Relaxed surfaces of VNb3S6 (P6322)

Miller indices refer to the conventional cell with roughly a = 5.8 Å, c = 12.2 Å. A slab's termination, or an adsorbate's site, needn't be the most stable one. Unless it was free, the lattice is the bulk crystal's, which may come from another functional.

A (0001) slab (12 Nb, 24 S and 4 V atoms, net moment 1.4 μB), relaxed in RPBE:
40
Lattice="5.8433 0 0 0 10.1208 0 0 0 27.1641" pbc="T T F"
V 5.812 6.749 7.642
S 1.948 0.026 8.908
S 4.879 1.677 8.918
S 1.966 3.356 8.908
S 4.852 5.049 8.914
S 1.937 6.733 8.896
S 4.875 8.461 8.914
Nb 0.03 0.022 10.498
Nb 2.934 1.687 10.494
Nb 0.03 3.35 10.465
Nb 2.89 5.042 10.499
Nb 2.89 8.453 10.463
Nb 5.83 6.747 10.558
S 4.887 1.702 12.066
S 1.937 3.362 12.072
S 4.862 5.021 12.055
S 1.959 6.761 12.065
S 4.839 8.459 12.055
S 1.966 10.116 12.071
V 5.84 3.373 13.581
V 2.925 8.434 13.584
S 0.962 1.7 15.099
S 3.925 3.398 15.109
S 0.956 5.056 15.093
S 3.878 6.762 15.098
S 0.985 8.423 15.092
S 3.903 10.081 15.109
Nb 2.935 1.687 16.606
Nb 0.032 3.393 16.701
Nb 2.892 5.083 16.666
Nb 5.831 6.748 16.67
Nb 2.891 8.411 16.699
Nb 0.032 10.103 16.665
S 3.89 3.401 18.25
S 3.886 6.738 18.246
S 0.985 1.673 18.268
S 0.974 5.087 18.256
S 0.956 8.417 18.256
S 3.913 10.11 18.25
V 2.953 1.689 19.522

A (0001) slab with N added as an adsorbate (1 N, 12 Nb, 24 S and 4 V atoms, net moment 1.2 μB), relaxed in RPBE with the first 27 atoms held:
41
Lattice="5.8433 0 0 0 10.1208 0 0 0 27.1641" pbc="T T F"
V 5.812 6.749 6.392
S 1.937 6.733 7.646
S 1.948 0.026 7.658
S 4.879 1.677 7.668
S 1.966 3.356 7.658
S 4.852 5.049 7.664
S 4.875 8.461 7.664
Nb 0.03 0.022 9.248
Nb 2.934 1.687 9.244
Nb 0.03 3.35 9.215
Nb 2.89 5.042 9.249
Nb 2.89 8.453 9.213
Nb 5.83 6.747 9.308
S 4.887 1.702 10.816
S 1.937 3.362 10.822
S 4.862 5.021 10.805
S 1.959 6.761 10.815
S 4.839 8.459 10.805
S 1.966 10.116 10.821
V 5.84 3.373 12.331
V 2.925 8.434 12.334
S 0.962 1.7 13.849
S 0.956 5.056 13.843
S 3.878 6.762 13.848
S 0.985 8.423 13.842
S 3.925 3.398 13.859
S 3.903 10.081 13.859
Nb 2.935 1.698 15.405
Nb 5.828 3.404 15.448
Nb 2.902 5.066 15.414
Nb 5.823 6.726 15.417
Nb 2.928 8.413 15.446
Nb 0.035 10.113 15.413
S 3.958 0.011 16.994
S 0.972 1.738 16.997
S 3.875 3.398 16.986
S 0.968 5.072 16.995
S 3.89 6.713 16.991
S 0.945 8.366 17.011
V 1.954 10.113 18.154
N 1.935 10.119 19.712

A (0001) slab (12 Nb, 24 S and 4 V atoms, net moment 0.9 μB), relaxed in RPBE with the first 27 atoms held:
40
Lattice="5.8433 0 0 0 10.1208 0 0 0 27.1641" pbc="T T F"
V 5.812 6.749 6.392
S 1.937 6.733 7.646
S 1.948 0.026 7.658
S 4.879 1.677 7.668
S 1.966 3.356 7.658
S 4.852 5.049 7.664
S 4.875 8.461 7.664
Nb 0.03 0.022 9.248
Nb 2.934 1.687 9.244
Nb 0.03 3.35 9.215
Nb 2.89 5.042 9.249
Nb 2.89 8.453 9.213
Nb 5.83 6.747 9.308
S 4.887 1.702 10.816
S 1.937 3.362 10.822
S 4.862 5.021 10.805
S 1.959 6.761 10.815
S 4.839 8.459 10.805
S 1.966 10.116 10.821
V 5.84 3.373 12.331
V 2.925 8.434 12.334
S 0.962 1.7 13.849
S 0.956 5.056 13.843
S 3.878 6.762 13.848
S 0.985 8.423 13.842
S 3.925 3.398 13.859
S 3.903 10.081 13.859
Nb 2.943 1.699 15.422
Nb 5.814 3.419 15.449
Nb 2.906 5.065 15.41
Nb 5.806 6.708 15.418
Nb 0.045 10.116 15.416
Nb 2.938 8.41 15.461
S 4.043 0.008 17.027
S 0.954 1.793 16.998
S 3.866 3.403 17
S 0.967 5.073 17
S 3.878 6.705 17.008
S 0.926 8.309 17.008
V 1.969 10.111 17.795
